Relaxed surfaces of SrGeO3 (C2/c)

Miller indices refer to the conventional cell with roughly a = 12.5 Å, b = 7.3 Å, c = 11.3 Å, beta = 111.3°. A slab's termination, or an adsorbate's site, needn't be the most stable one. Unless it was free, the lattice is the bulk crystal's, which may come from another functional.

A (10-1) slab with OH added as an adsorbate (12 Ge, 1 H, 37 O and 12 Sr atoms, net moment 1 μB), relaxed in r2SCAN with the first 30 atoms held:
62
Lattice="7.2723 0 0 0 13.4818 0 0 0 25.7665" pbc="T T F"
O 0.906 2.549 6.577
O 2.73 9.29 6.577
Sr 1.97 4.419 7.694
Sr 1.666 11.159 7.694
Ge 0.39 1.527 7.816
Ge 3.246 8.267 7.816
O 5.879 1.474 8.101
O 5.03 8.214 8.101
O 2.852 6.627 8.199
O 0.784 13.368 8.199
O 4.125 3.805 8.325
O 6.784 10.546 8.325
Ge 4.827 2.473 9.134
Ge 6.081 9.214 9.134
Sr 5.348 5.88 9.235
Sr 5.56 12.621 9.235
O 1.078 2.385 9.304
O 2.558 9.125 9.304
O 0.643 5.067 9.845
O 2.994 11.808 9.845
O 4.091 1.261 10.111
O 6.818 8.002 10.111
O 5.808 3.381 10.363
O 5.1 10.122 10.363
Ge 0.315 3.488 10.475
Ge 3.322 10.228 10.475
Sr 1.916 0.413 10.751
Sr 1.72 7.154 10.751
O 4.273 6.29 11.276
O 6.635 13.031 11.276
O 0.655 2.751 11.994
O 3.007 9.471 11.989
Sr 5.378 1.824 12.477
Sr 5.537 8.564 12.47
Ge 3.925 5.491 12.759
Ge 6.945 12.248 12.776
O 2.15 5.612 12.894
O 1.45 12.34 12.891
O 3.198 0.969 13.126
O 0.455 7.758 13.08
O 4.317 3.903 13.279
O 6.604 10.659 13.383
O 4.652 6.595 13.975
Sr 1.859 9.882 13.987
O 6.185 13.328 13.965
Sr 1.734 3.181 14.111
Ge 1.118 6.516 14.079
Ge 2.45 13.255 14.107
O 0.285 5.254 14.853
O 3.136 11.908 14.912
O 1.405 0.763 15.149
O 6.496 2.329 15.084
O 2.14 7.539 15.15
O 4.405 9.065 15.144
Ge 6.901 0.69 15.448
Ge 3.901 7.44 15.379
Sr 5.462 4.428 15.52
Sr 5.285 11.305 15.55
O 3.051 4.758 15.899
H 2.491 5.074 16.615
O 4.375 6.454 16.743
O 6.399 13.131 16.68

A (10-1) slab (12 Ge, 36 O and 12 Sr atoms), relaxed in HSE06+D4 with the first 30 atoms held:
60
Lattice="7.2723 0 0 0 13.4818 0 0 0 25.7665" pbc="T T F"
O 0.906 2.549 6.577
O 2.73 9.29 6.577
Sr 1.97 4.419 7.694
Sr 1.666 11.159 7.694
Ge 0.39 1.527 7.816
Ge 3.246 8.267 7.816
O 5.879 1.474 8.101
O 5.03 8.214 8.101
O 2.852 6.627 8.199
O 0.784 13.368 8.199
O 4.125 3.805 8.325
O 6.784 10.546 8.325
Ge 4.827 2.473 9.134
Ge 6.081 9.214 9.134
Sr 5.348 5.88 9.235
Sr 5.56 12.621 9.235
O 1.078 2.385 9.304
O 2.558 9.125 9.304
O 0.643 5.067 9.845
O 2.994 11.808 9.845
O 4.091 1.261 10.111
O 6.818 8.002 10.111
O 5.808 3.381 10.363
O 5.1 10.122 10.363
Ge 0.315 3.488 10.475
Ge 3.322 10.228 10.475
Sr 1.916 0.413 10.751
Sr 1.72 7.154 10.751
O 4.273 6.29 11.276
O 6.635 13.031 11.276
O 0.633 2.746 11.986
O 3.004 9.487 11.986
Sr 5.341 1.875 12.505
Sr 5.567 8.616 12.505
Ge 3.953 5.541 12.781
Ge 6.956 12.282 12.781
O 2.179 5.65 12.889
O 1.457 12.391 12.889
O 3.177 1.025 13.136
O 0.459 7.766 13.136
O 4.281 3.967 13.408
O 6.627 10.708 13.408
O 4.713 6.65 13.939
O 6.196 13.391 13.939
Sr 1.704 3.145 14.013
Sr 1.932 9.885 14.013
Ge 1.194 6.554 14.107
Ge 2.442 13.295 14.107
O 0.485 5.223 14.903
O 3.151 11.964 14.903
O 1.388 0.805 15.136
O 6.488 2.389 15.067
O 2.248 7.546 15.136
O 4.421 9.13 15.067
Ge 6.881 0.749 15.427
Ge 4.027 7.49 15.427
Sr 5.618 4.6 15.545
Sr 5.29 11.34 15.545
O 4.538 6.451 16.65
O 6.37 13.192 16.65

A (10-1) slab with OH added as an adsorbate (12 Ge, 1 H, 37 O and 12 Sr atoms, net moment 1 μB), relaxed in HSE06+D4 with the first 30 atoms held:
62
Lattice="7.2723 0 0 0 13.4818 0 0 0 25.7665" pbc="T T F"
O 0.906 2.549 6.577
O 2.73 9.29 6.577
Sr 1.97 4.419 7.694
Sr 1.666 11.159 7.694
Ge 0.39 1.527 7.816
Ge 3.246 8.267 7.816
O 5.879 1.474 8.101
O 5.03 8.214 8.101
O 2.852 6.627 8.199
O 0.784 13.368 8.199
O 4.125 3.805 8.325
O 6.784 10.546 8.325
Ge 4.827 2.473 9.134
Ge 6.081 9.214 9.134
Sr 5.348 5.88 9.235
Sr 5.56 12.621 9.235
O 1.078 2.385 9.304
O 2.558 9.125 9.304
O 0.643 5.067 9.845
O 2.994 11.808 9.845
O 4.091 1.261 10.111
O 6.818 8.002 10.111
O 5.808 3.381 10.363
O 5.1 10.122 10.363
Ge 0.315 3.488 10.475
Ge 3.322 10.228 10.475
Sr 1.916 0.413 10.751
Sr 1.72 7.154 10.751
O 4.273 6.29 11.276
O 6.635 13.031 11.276
O 0.654 2.757 11.99
O 3.011 9.476 11.984
Sr 5.361 1.815 12.463
Sr 5.553 8.558 12.455
Ge 3.929 5.485 12.748
Ge 6.943 12.243 12.764
O 2.157 5.608 12.881
O 1.444 12.336 12.877
O 3.194 0.958 13.114
O 0.459 7.748 13.063
O 4.326 3.901 13.256
O 6.606 10.657 13.366
O 6.184 13.322 13.944
O 4.658 6.591 13.952
Sr 1.856 9.875 13.962
Sr 1.732 3.176 14.093
Ge 1.121 6.507 14.055
Ge 2.445 13.245 14.086
O 0.29 5.246 14.823
O 3.135 11.898 14.879
O 1.397 0.747 15.122
O 6.488 2.307 15.085
O 2.149 7.526 15.114
O 4.414 9.044 15.142
Ge 6.897 0.67 15.424
Ge 3.904 7.424 15.352
Sr 5.477 4.41 15.481
Sr 5.272 11.289 15.519
O 3.084 4.754 15.879
H 2.509 5.057 16.585
O 6.4 13.094 16.641
O 4.364 6.419 16.707

A (10-1) slab (18 Ge, 54 O and 18 Sr atoms), relaxed in r2SCAN:
90
Lattice="7.2917 0 0 0 13.5075 0 0 0 30.6722" pbc="T T F"
O 0.944 2.528 7.821
O 2.702 9.281 7.821
Sr 1.985 4.415 8.954
Sr 1.66 11.169 8.954
Ge 0.409 1.523 9.067
Ge 3.237 8.277 9.067
O 5.915 1.481 9.347
O 5.023 8.235 9.347
O 2.862 6.635 9.476
O 0.784 13.389 9.476
O 4.146 3.817 9.6
O 6.792 10.57 9.6
Ge 4.866 2.478 10.384
Ge 6.071 9.232 10.384
O 1.104 2.399 10.54
Sr 5.342 5.9 10.525
O 2.542 9.153 10.54
Sr 5.595 12.654 10.525
O 0.662 5.077 11.113
O 2.984 11.83 11.113
O 4.132 1.252 11.35
O 6.805 8.006 11.35
O 5.856 3.379 11.608
O 5.081 10.132 11.608
Ge 0.346 3.489 11.732
Ge 3.3 10.243 11.732
Sr 1.94 0.436 12
Sr 1.705 7.19 12
O 4.27 6.372 12.597
O 6.668 13.126 12.597
O 0.684 2.721 13.23
O 2.962 9.475 13.23
Sr 5.437 1.847 13.727
Sr 5.501 8.601 13.727
Ge 3.952 5.502 14.047
Ge 6.985 12.256 14.047
O 2.164 5.587 14.199
O 1.482 12.341 14.199
O 3.228 0.967 14.344
O 0.418 7.721 14.344
O 4.34 3.904 14.519
O 6.598 10.658 14.519
Sr 1.823 3.136 15.336
Ge 1.112 6.513 15.336
O 4.697 6.513 15.336
Sr 1.823 9.89 15.336
Ge 2.534 13.267 15.336
O 6.24 13.267 15.336
O 6.598 2.368 16.153
O 4.34 9.122 16.153
O 0.418 5.305 16.328
O 3.228 12.059 16.328
O 1.482 0.685 16.473
O 2.164 7.439 16.473
Ge 6.985 0.77 16.625
Ge 3.952 7.524 16.625
Sr 5.501 4.425 16.945
Sr 5.437 11.179 16.945
O 2.962 3.551 17.443
O 0.684 10.305 17.443
O 4.27 6.654 18.075
O 6.668 13.408 18.075
Sr 1.705 5.836 18.673
Sr 1.94 12.59 18.673
Ge 3.3 2.783 18.94
Ge 0.346 9.537 18.94
O 5.081 2.894 19.064
O 5.856 9.647 19.064
O 6.805 5.02 19.322
O 4.132 11.774 19.322
O 2.984 1.196 19.559
O 0.662 7.949 19.559
Sr 5.595 0.372 20.147
O 2.542 3.873 20.132
Sr 5.342 7.126 20.147
O 1.104 10.627 20.132
Ge 6.071 3.794 20.288
Ge 4.866 10.548 20.288
O 6.792 2.456 21.072
O 4.146 9.209 21.072
O 2.862 6.391 21.196
O 0.784 13.144 21.196
O 5.023 4.791 21.326
O 5.915 11.545 21.326
Ge 3.237 4.749 21.606
Ge 0.409 11.503 21.606
Sr 1.66 1.857 21.718
Sr 1.985 8.611 21.718
O 2.702 3.745 22.852
O 0.944 10.498 22.852

A (11-1) slab (12 Ge, 36 O and 12 Sr atoms), relaxed in r2SCAN with the first 28 atoms held:
60
Lattice="7.2747 0 0 0.0707 11.3357 0 0 0 28.5408" pbc="T T F"
O 2.302 4.731 11.72
O 3.322 8.636 11.724
Ge 1.535 8.72 11.885
O 1.206 10.396 11.876
O 6.543 3.215 12.334
Ge 2.968 3.266 12.308
O 2.245 1.828 12.883
O 1.16 7.5 13.02
Sr 0.061 0.771 13.27
Sr 3.674 6.478 13.366
O 4.832 11.139 13.549
O 4.019 3.777 13.675
Ge 5.807 3.81 13.862
O 6.172 5.48 13.858
O 4.793 8.224 14.682
Ge 5.159 9.894 14.679
O 6.947 9.927 14.866
O 6.134 2.564 14.992
Sr 7.292 7.226 15.175
Sr 3.56 1.597 15.271
O 2.531 6.204 15.521
O 1.375 0.54 15.658
Ge 0.723 10.437 16.233
O 4.422 10.488 16.207
O 2.485 3.308 16.665
Ge 2.156 4.984 16.656
O 0.369 5.067 16.817
O 1.389 8.972 16.82
O 0.996 8.887 7.833
Ge 1.574 7.597 8.763
O 1.364 5.894 8.901
O 3.389 7.623 8.978
Sr 3.654 5.084 9.525
Sr 7.234 10.371 9.476
O 5.976 3.998 9.706
O 5.119 9.665 10.054
Ge 4.371 8.154 10.347
O 0.805 8.119 10.382
O 6.209 1.018 10.686
Ge 5.784 2.683 10.767
O 5.031 6.663 10.932
O 3.969 2.607 10.959
Sr 0.042 5.695 11.151
Sr 3.792 11.305 11.453
Sr 7.174 2.399 17.088
Sr 3.649 8.009 17.389
O 5.935 7.04 17.609
O 6.997 11.097 17.581
Ge 5.181 11.02 17.774
O 4.686 1.35 17.855
Ge 6.595 5.549 18.194
O 2.886 5.584 18.159
O 5.847 4.039 18.486
O 4.989 9.706 18.835
Sr 7.312 8.62 19.016
Sr 3.731 3.333 19.065
O 0.302 6.081 19.563
O 2.327 7.809 19.64
Ge 2.117 6.107 19.778
O 2.695 4.816 20.708

A (110) slab (24 Ge, 72 O and 24 Sr atoms), relaxed in r2SCAN:
120
Lattice="11.2796 0 0 4.5787 13.8101 0 0 0 27.7849" pbc="T T F"
O 3.626 7.784 7.848
O 1.339 0.244 7.881
Sr 3.475 10.192 7.903
O 6.637 6.801 8.38
O 8.962 13.689 8.495
Ge 2.811 0.568 8.649
Ge 5.132 7.543 8.644
O 7.741 3.614 8.842
O 5.657 9.316 8.793
O 9.943 10.524 8.826
Sr 5.938 1.779 8.95
O 3.301 2.314 8.853
Sr 8.239 8.696 8.932
O 12.945 9.772 9.232
O 10.745 2.719 9.56
Ge 9.061 2.939 9.695
Ge 11.276 9.864 9.65
Sr 11.066 0.239 9.808
Sr 13.233 6.957 9.844
O 10.813 8.12 9.842
O 8.473 1.193 9.859
O 4.412 11.478 9.855
O 2.313 4.702 10.233
Ge 3.383 3.381 10.274
O 4.62 6.951 10.27
Ge 5.684 10.38 10.264
O 6.93 13.796 10.364
O 5.098 3.48 10.564
Sr 6.807 5.287 10.609
O 7.366 10.463 10.588
Sr 9.083 12.305 10.635
O 6.156 0.297 11.038
O 8.435 7.234 10.95
O 8.946 3.839 11.282
Ge 10.119 7.313 11.318
O 11.325 10.673 11.253
Ge 7.848 0.418 11.353
O 2.804 2.497 11.743
O 11.33 6.164 11.662
O 5.027 9.482 11.667
O 13.614 13.06 11.742
Sr 11.683 3.737 11.821
Ge 2.23 0.812 11.938
Ge 4.47 7.765 11.867
Sr 13.924 10.686 11.922
O 2.763 7.961 12.059
O 0.527 0.981 12.181
O 7.927 1.545 12.75
O 10.192 8.436 12.713
O 5.668 7.051 12.837
O 3.433 0.079 12.906
Ge 8.451 3.271 12.907
Sr 7.49 8.982 12.949
Ge 10.735 10.142 12.875
Sr 5.232 2.063 12.954
O 9.291 11.01 13.149
O 6.985 4.114 13.179
O 9.903 3.13 13.806
O 12.181 10.046 13.787
Sr 10.132 0.454 13.903
Sr 12.427 7.246 13.882
O 12.656 4.57 13.978
O 14.956 11.464 13.998
O 4.294 3.586 14.606
O 6.567 10.5 14.636
Sr 6.048 5.637 14.831
Sr 8.368 12.528 14.836
O 5.612 0.649 14.948
Ge 2.828 4.429 14.878
O 7.846 7.621 14.879
Ge 5.124 11.368 14.91
O 3.353 6.155 15.035
O 5.666 13.074 15.072
O 10.752 6.719 15.604
O 13.095 13.549 15.726
Ge 9.05 6.888 15.847
Sr 13.214 10.824 15.863
Ge 11.389 13.745 15.918
Sr 10.876 3.963 15.964
O 8.475 5.203 16.042
O 13.524 8.45 16.043
O 11.229 1.535 16.123
O 10.831 12.029 16.118
Ge 3.432 7.282 16.432
Ge 1.161 0.387 16.466
O 2.333 3.861 16.503
O 4.533 10.837 16.532
O 5.123 7.403 16.747
O 2.844 0.466 16.834
Sr 6.775 9.205 17.15
Sr 4.473 2.413 17.176
O 6.181 4.22 17.221
O 8.492 11.047 17.197
O 8.928 7.714 17.421
O 6.659 0.749 17.515
Ge 7.897 4.319 17.51
Ge 10.174 11.13 17.521
O 8.967 2.997 17.552
Sr 9.326 0.743 17.941
O 2.807 6.507 17.926
O 11.446 10.032 17.93
O 5.046 13.39 17.943
Sr 11.493 7.46 17.977
Ge 2.219 4.761 18.09
Ge 4.583 11.646 18.135
O 11.814 4.981 18.225
O 14.193 11.738 18.553
Sr 5.342 5.921 18.835
O 3.539 4.086 18.943
O 7.979 5.386 18.931
Sr 7.62 12.814 18.853
O 5.915 10.986 18.959
O 10.201 12.194 18.992
Ge 6.147 0.157 19.141
Ge 8.468 7.132 19.135
O 6.896 7.821 19.289
O 4.643 0.899 19.404
O 9.941 7.456 19.904
Sr 12.383 11.318 19.882
O 12.232 13.726 19.936

A (100) slab (12 Ge, 36 O and 12 Sr atoms), relaxed in r2SCAN:
60
Lattice="7.2917 0 0 0 11.2796 0 0 0 27.1282" pbc="T T F"
Sr 2.11 2.25 7.927
O 4.328 3.214 8.045
O 2.598 9.061 8.034
Ge 4.033 4.526 9.131
Ge 3.319 10.135 9.108
O 3.018 0.585 9.188
O 2.192 4.43 9.182
O 4.319 6.19 9.251
O 5.108 10.164 9.296
Sr 1.903 7.259 9.642
O 0.409 2.486 9.767
Sr 5.44 1.453 9.859
O 7.022 8.116 10.269
Ge 1.111 3.881 10.523
Ge 6.171 9.545 10.607
O 4.717 3.842 10.676
O 2.625 9.614 10.707
O 0.445 5.303 11.175
O 6.827 11.034 11.196
Sr 5.559 6.395 11.515
Sr 1.77 0.579 11.729
O 2.13 3.216 11.848
O 5.118 9.036 12.006
O 2.988 7.241 12.083
O 4.308 1.564 12.169
Ge 3.909 3.241 12.161
Ge 3.339 8.923 12.194
O 4.167 4.45 13.335
O 2.954 10.113 13.372
Sr 1.799 5.598 13.508
Sr 5.445 11.154 13.621
O 0.521 1.023 13.793
O 6.6 6.639 13.756
Ge 6.985 7.829 14.934
Ge 0.263 2.231 14.968
O 0.662 3.909 14.96
O 6.634 9.511 15.045
O 1.473 7.716 15.123
O 5.775 2.257 15.28
Sr 5.415 4.894 15.4
Sr 1.913 10.357 15.614
O 3.182 5.718 15.932
O 4.091 0.17 15.953
O 6.271 7.138 16.421
O 1.071 1.631 16.452
Ge 2.526 7.207 16.521
Ge 4.757 1.592 16.606
O 3.376 8.636 16.859
Sr 1.794 4.019 17.269
O 4.055 2.987 17.361
Sr 5.548 9.493 17.486
O 1.462 6.588 17.833
O 5.837 1.042 17.947
O 6.664 4.888 17.94
O 0.673 10.562 17.877
Ge 0.388 0.947 17.997
Ge 6.965 6.617 18.02
O 0.682 2.259 19.083
O 6.244 7.691 19.094
Sr 5.755 3.222 19.201

A (10-1) slab (30 Ge, 90 O and 30 Sr atoms), relaxed in r2SCAN with the first 54 atoms held:
150
Lattice="7.2917 0 0 0 13.5075 0 0 0 40.466" pbc="T T F"
O 6.59 2.36 16.153
O 4.347 9.113 16.153
O 0.449 5.285 16.294
O 3.196 12.039 16.294
O 1.443 0.661 16.48
O 2.203 7.415 16.48
Ge 6.947 0.759 16.637
Ge 3.991 7.513 16.637
Sr 5.528 4.434 16.931
Sr 5.409 11.188 16.931
O 2.963 3.582 17.494
O 0.683 10.336 17.494
O 4.329 6.646 18.075
O 6.608 13.4 18.075
Sr 1.763 5.794 18.638
Sr 1.882 12.548 18.638
Ge 3.301 2.715 18.932
Ge 0.345 9.469 18.932
O 5.088 2.813 19.089
O 5.849 9.567 19.089
O 6.842 4.943 19.275
O 4.095 11.697 19.275
O 2.945 1.115 19.416
O 0.701 7.869 19.416
Sr 5.469 0.338 20.233
O 2.565 3.715 20.233
Ge 6.14 3.715 20.233
Sr 5.469 7.092 20.233
O 1.08 10.469 20.233
Ge 4.797 10.469 20.233
O 2.945 6.316 21.05
O 0.701 13.069 21.05
O 6.842 2.488 21.191
O 4.095 9.241 21.191
O 5.088 4.617 21.377
O 5.849 11.371 21.377
Ge 3.301 4.715 21.534
Ge 0.345 11.469 21.534
Sr 1.763 1.636 21.828
Sr 1.882 8.39 21.828
O 4.329 0.785 22.391
O 6.608 7.538 22.391
O 2.963 3.848 22.972
O 0.683 10.602 22.972
Sr 5.528 2.997 23.535
Sr 5.409 9.75 23.535
Ge 6.947 6.671 23.829
Ge 3.991 13.425 23.829
O 2.203 0.016 23.986
O 1.443 6.769 23.986
O 0.449 2.145 24.172
O 3.196 8.899 24.172
O 6.59 5.071 24.313
O 4.347 11.825 24.313
O 0.935 2.542 7.831
O 2.71 9.296 7.831
Sr 1.984 4.425 8.964
Sr 1.661 11.179 8.964
Ge 0.404 1.535 9.076
Ge 3.242 8.289 9.076
O 5.91 1.49 9.355
O 5.028 8.244 9.355
O 2.862 6.648 9.486
O 0.784 13.402 9.486
O 4.145 3.826 9.607
O 6.793 10.58 9.607
Ge 4.862 2.487 10.394
Ge 6.075 9.241 10.394
O 1.099 2.411 10.549
Sr 5.353 5.907 10.524
O 2.546 9.165 10.549
Sr 5.584 12.661 10.524
O 0.657 5.086 11.121
O 2.989 11.84 11.121
O 4.124 1.262 11.359
O 6.813 8.016 11.359
O 5.853 3.386 11.618
O 5.085 10.14 11.618
Ge 0.342 3.5 11.744
Ge 3.304 10.253 11.744
Sr 1.93 0.442 11.998
Sr 1.716 7.196 11.998
O 4.293 6.374 12.595
O 6.644 13.128 12.595
O 0.681 2.731 13.241
O 2.964 9.484 13.241
Sr 5.427 1.844 13.734
Sr 5.51 8.598 13.734
Ge 3.97 5.504 14.045
Ge 6.967 12.257 14.045
O 2.182 5.6 14.177
O 1.464 12.354 14.177
O 3.208 0.985 14.364
O 0.438 7.739 14.364
O 4.338 3.905 14.532
O 6.599 10.658 14.532
Sr 1.823 3.134 15.349
Ge 1.143 6.517 15.331
O 4.725 6.511 15.329
Sr 1.823 9.887 15.349
Ge 2.503 13.27 15.331
O 6.212 13.265 15.329
Ge 1.143 0.914 25.135
O 4.725 0.919 25.137
Sr 1.823 4.297 25.117
Ge 2.503 7.668 25.135
O 6.212 7.673 25.137
Sr 1.823 11.051 25.117
O 4.338 3.526 25.934
O 6.599 10.28 25.934
O 3.208 6.445 26.102
O 0.438 13.199 26.102
O 2.182 1.83 26.289
O 1.464 8.584 26.289
Ge 3.97 1.927 26.421
Ge 6.967 8.681 26.421
Sr 5.427 5.586 26.732
Sr 5.51 12.34 26.732
O 0.681 4.7 27.225
O 2.964 11.454 27.225
O 4.293 1.057 27.871
O 6.644 7.81 27.871
Sr 1.716 0.235 28.468
Sr 1.93 6.989 28.468
Ge 0.342 3.931 28.722
Ge 3.304 10.685 28.722
O 5.853 4.044 28.848
O 5.085 10.798 28.848
O 4.124 6.168 29.107
O 6.813 12.922 29.107
O 0.657 2.344 29.345
O 2.989 9.098 29.345
Sr 5.353 1.524 29.942
O 1.099 5.019 29.917
Sr 5.584 8.277 29.942
O 2.546 11.773 29.917
Ge 4.862 4.944 30.072
Ge 6.075 11.697 30.072
O 4.145 3.605 30.859
O 6.793 10.358 30.859
O 2.862 0.782 30.98
O 0.784 7.536 30.98
O 5.91 5.94 31.111
O 5.028 12.694 31.111
Ge 0.404 5.895 31.39
Ge 3.242 12.649 31.39
Sr 1.984 3.005 31.502
Sr 1.661 9.759 31.502
O 0.935 4.888 32.635
O 2.71 11.642 32.635

A (10-1) slab (18 Ge, 54 O and 18 Sr atoms), relaxed in r2SCAN+rVV10:
90
Lattice="7.2261 0 0 0 13.4338 0 0 0 30.597" pbc="T T F"
O 6.302 5.299 7.786
O 4.537 12.016 7.786
Sr 5.561 0.472 8.924
Sr 5.278 7.188 8.924
Ge 6.825 4.302 9.041
Ge 4.014 11.019 9.041
O 1.382 4.257 9.325
O 2.231 10.974 9.325
O 6.447 2.668 9.469
O 4.392 9.385 9.469
O 3.13 6.59 9.578
O 0.483 13.307 9.578
Ge 2.421 5.253 10.371
Ge 1.192 11.969 10.371
Sr 1.696 1.933 10.497
O 6.123 5.187 10.503
Sr 1.917 8.65 10.497
O 4.716 11.903 10.503
O 4.27 1.129 11.1
O 6.569 7.846 11.1
O 3.141 4.027 11.344
O 0.472 10.744 11.344
O 1.433 6.155 11.593
O 2.18 12.872 11.593
Ge 6.879 6.257 11.712
Ge 3.961 12.974 11.712
Sr 5.326 3.217 11.984
Sr 5.513 9.934 11.984
O 0.632 2.386 12.567
O 2.981 9.103 12.567
O 6.541 5.453 13.191
O 4.298 12.17 13.191
Sr 1.829 4.584 13.688
Sr 1.784 11.301 13.688
Ge 0.315 1.499 14.007
Ge 3.299 8.216 14.007
O 5.753 1.586 14.151
O 5.086 8.303 14.151
O 4.026 3.722 14.315
O 6.814 10.439 14.315
O 2.924 6.62 14.487
O 0.689 13.337 14.487
O 1.061 2.503 15.299
Ge 4.707 2.503 15.299
Sr 5.42 5.861 15.299
O 2.552 9.22 15.299
Ge 6.132 9.22 15.299
Sr 5.42 12.578 15.299
O 0.689 5.102 16.11
O 2.924 11.819 16.11
O 4.026 1.283 16.282
O 6.814 8 16.282
O 5.753 3.42 16.446
O 5.086 10.136 16.446
Ge 0.315 3.506 16.59
Ge 3.299 10.223 16.59
Sr 1.829 0.422 16.909
Sr 1.784 7.139 16.909
O 4.298 6.269 17.406
O 6.541 12.986 17.406
O 0.632 2.619 18.03
O 2.981 9.336 18.03
Sr 5.326 1.788 18.613
Sr 5.513 8.505 18.613
Ge 3.961 5.465 18.885
Ge 6.879 12.182 18.885
O 2.18 5.568 19.004
O 1.433 12.285 19.004
O 3.141 0.979 19.253
O 0.472 7.696 19.253
O 4.27 3.876 19.497
O 6.569 10.593 19.497
Sr 1.696 3.072 20.1
O 4.716 6.536 20.094
Sr 1.917 9.789 20.1
O 6.123 13.253 20.094
Ge 1.192 6.47 20.226
Ge 2.421 13.187 20.226
O 0.483 5.132 21.019
O 3.13 11.849 21.019
O 6.447 2.338 21.128
O 4.392 9.055 21.128
O 1.382 0.749 21.272
O 2.231 7.465 21.272
Ge 6.825 0.703 21.556
Ge 4.014 7.42 21.556
Sr 5.561 4.534 21.673
Sr 5.278 11.251 21.673
O 4.537 6.423 22.811
O 6.302 13.14 22.811

A (11-1) slab (12 Ge, 36 O and 12 Sr atoms), relaxed in r2SCAN+rVV10 with the first 28 atoms held:
60
Lattice="7.2122 0 0 0.0661 11.2913 0 0 0 28.4424" pbc="T T F"
O 2.283 4.725 11.685
O 3.302 8.613 11.714
O 1.188 10.368 11.847
Ge 1.51 8.689 11.87
Ge 2.929 3.246 12.273
O 6.511 3.202 12.297
O 2.216 1.801 12.848
O 1.145 7.453 12.993
Sr 0.037 0.764 13.24
Sr 3.64 6.433 13.299
O 4.788 11.102 13.502
O 3.974 3.758 13.646
Ge 5.766 3.79 13.824
O 6.126 5.462 13.815
O 4.745 8.163 14.627
Ge 5.105 9.835 14.618
O 6.896 9.866 14.796
O 6.082 2.523 14.94
Sr 7.231 7.191 15.144
Sr 3.555 1.569 15.202
O 2.513 6.171 15.45
O 1.376 0.532 15.595
O 4.359 10.423 16.146
Ge 0.73 10.378 16.169
O 2.471 3.257 16.595
Ge 2.148 4.935 16.573
O 0.357 5.012 16.728
O 1.375 8.9 16.758
O 0.975 8.851 7.808
Ge 1.544 7.561 8.743
O 1.333 5.86 8.882
O 3.358 7.588 8.958
Sr 3.621 5.057 9.492
Sr 7.182 10.343 9.45
O 5.938 3.984 9.67
O 5.074 9.634 10.026
Ge 4.334 8.123 10.328
O 0.785 8.091 10.363
O 6.16 1.007 10.66
Ge 5.746 2.673 10.733
O 3.93 2.598 10.923
O 4.983 6.629 10.916
Sr 0.039 5.677 11.147
Sr 3.741 11.264 11.413
Sr 7.129 2.361 17.029
Sr 3.619 7.948 17.296
O 5.888 6.996 17.527
O 6.941 11.027 17.52
Ge 5.124 10.951 17.71
O 4.644 1.327 17.782
O 2.874 5.533 18.079
Ge 6.536 5.502 18.115
O 5.796 3.991 18.417
O 4.932 9.641 18.772
Sr 3.689 3.282 18.992
Sr 7.25 8.568 18.95
O 0.3 6.037 19.484
O 2.326 7.765 19.56
Ge 2.114 6.064 19.699
O 2.683 4.774 20.634
